Relaxed structures: P63/mmc Sr(0001) on Cmcm ZrSi2(021)

6 cells of Sr(0001) on 3 of ZrSi2(021), with [11-20] along [1-12]; the film is strained by −0.4% and −3.6% in the plane and +0.3% along its normal. The learned potential PET-MAD placed the film on the substrate, for up to three pairs of terminations. DFT then relaxed up to 6 Å on each side of the interface, with the rest of the substrate held and the rest of the film rigid, and the same atoms of each slab alone.

The interface (Si48Sr24Zr24), relaxed in r2SCAN+rVV10:
96
Lattice="-1.841 8.2624 0 -11.0461 0 0 0 0 38.4" pbc="T T F"
Si -9.202 4.925 6.786
Si -5.52 4.925 6.786
Si -1.838 4.925 6.786
Si -9.203 1.079 7.26
Si -5.52 1.079 7.26
Si -1.838 1.079 7.26
Zr -11.044 6.698 7.861
Zr -7.362 6.698 7.861
Zr -3.68 6.698 7.861
Zr -11.047 3.138 8.021
Zr -7.365 3.138 8.021
Zr -3.683 3.138 8.021
Si -11.043 0.389 8.727
Si -7.361 0.389 8.727
Si -3.679 0.389 8.727
Si -9.204 5.122 9.109
Si -5.522 5.122 9.109
Si -1.84 5.122 9.109
Si -9.206 2.916 10.036
Si -5.524 2.916 10.036
Si -1.842 2.916 10.036
Si -11.046 7.768 10.462
Si -7.364 7.768 10.462
Si -3.682 7.768 10.462
Zr -11.046 5.053 11.124
Zr -7.364 5.053 11.124
Zr -3.682 5.053 11.124
Zr -11.047 1.437 11.388
Zr -7.365 1.437 11.388
Zr -3.683 1.437 11.388
Si -9.205 6.973 12.059
Si -5.523 6.973 12.059
Si -1.841 6.973 12.059
Si -9.205 3.534 12.401
Si -5.523 3.534 12.401
Si -1.841 3.534 12.401
Si -9.205 1.34 13.36
Si -5.523 1.34 13.36
Si -1.841 1.34 13.36
Si -11.046 6.163 13.702
Si -7.364 6.163 13.702
Si -3.682 6.163 13.702
Zr -11.047 3.421 14.38
Zr -7.355 3.422 14.391
Zr -3.681 3.42 14.4
Zr -9.199 8.095 14.657
Zr -5.528 8.092 14.665
Zr -1.848 8.094 14.65
Si -5.524 5.35 15.338
Si -1.844 5.35 15.311
Si -9.203 5.355 15.316
Si -9.194 1.934 15.683
Si -5.503 1.926 15.725
Si -1.853 1.923 15.708
Si -11.051 8.033 16.655
Si -7.356 8.02 16.688
Si -3.683 8.017 16.675
Si -11.04 4.509 17.034
Si -7.392 4.502 17.093
Si -3.673 4.459 17.15
Zr -11.032 1.748 17.611
Zr -3.664 1.727 17.749
Zr -7.375 1.755 17.655
Zr -5.51 6.449 17.839
Zr -9.237 6.487 17.808
Zr -1.836 6.458 17.796
Si -5.604 3.707 18.6
Si -9.291 3.773 18.632
Si -1.739 3.757 18.617
Si -9.206 0.046 19.011
Si -3.589 8.204 19.029
Si -7.34 8.189 19.056
Sr -7.498 5.287 20.747
Sr -3.729 4.659 20.846
Sr -11.226 5.862 20.945
Sr -11.053 1.895 20.953
Sr -7.175 1.44 21.105
Sr -3.502 0.261 21.439
Sr -0.659 0.04 24.641
Sr -8.765 3.034 24.636
Sr -1.635 4.203 24.631
Sr -9.543 7.136 24.608
Sr -5.64 5.723 24.681
Sr -4.762 1.683 24.849
Sr -7.136 1.187 28.229
Sr -11.125 2.564 28.229
Sr -4.068 3.941 28.229
Sr -8.057 5.319 28.229
Sr -12.046 6.696 28.229
Sr -4.988 8.073 28.229
Sr -0.736 0.223 31.684
Sr -4.725 1.6 31.684
Sr -8.714 2.977 31.684
Sr -1.657 4.354 31.684
Sr -5.645 5.731 31.684
Sr -9.634 7.108 31.684

The strained slab of P63/mmc Sr(0001) alone (Sr24), relaxed in r2SCAN+rVV10:
24
Lattice="-1.841 8.2624 0 -11.0461 0 0 0 0 24" pbc="T T F"
Sr -7.08 1.166 6.779
Sr -11.069 2.543 6.779
Sr -4.012 3.92 6.779
Sr -8.001 5.297 6.779
Sr -11.989 6.674 6.779
Sr -4.932 8.051 6.779
Sr -0.689 0.196 10.234
Sr -4.678 1.573 10.234
Sr -8.666 2.95 10.234
Sr -1.609 4.327 10.234
Sr -5.598 5.704 10.234
Sr -9.587 7.082 10.234
Sr -7.135 1.219 13.767
Sr -11.124 2.596 13.767
Sr -4.067 3.973 13.767
Sr -8.056 5.351 13.767
Sr -12.044 6.728 13.767
Sr -4.987 8.105 13.767
Sr -0.735 0.255 17.221
Sr -4.724 1.632 17.221
Sr -8.713 3.009 17.221
Sr -1.655 4.386 17.221
Sr -5.644 5.763 17.221
Sr -9.633 7.14 17.221
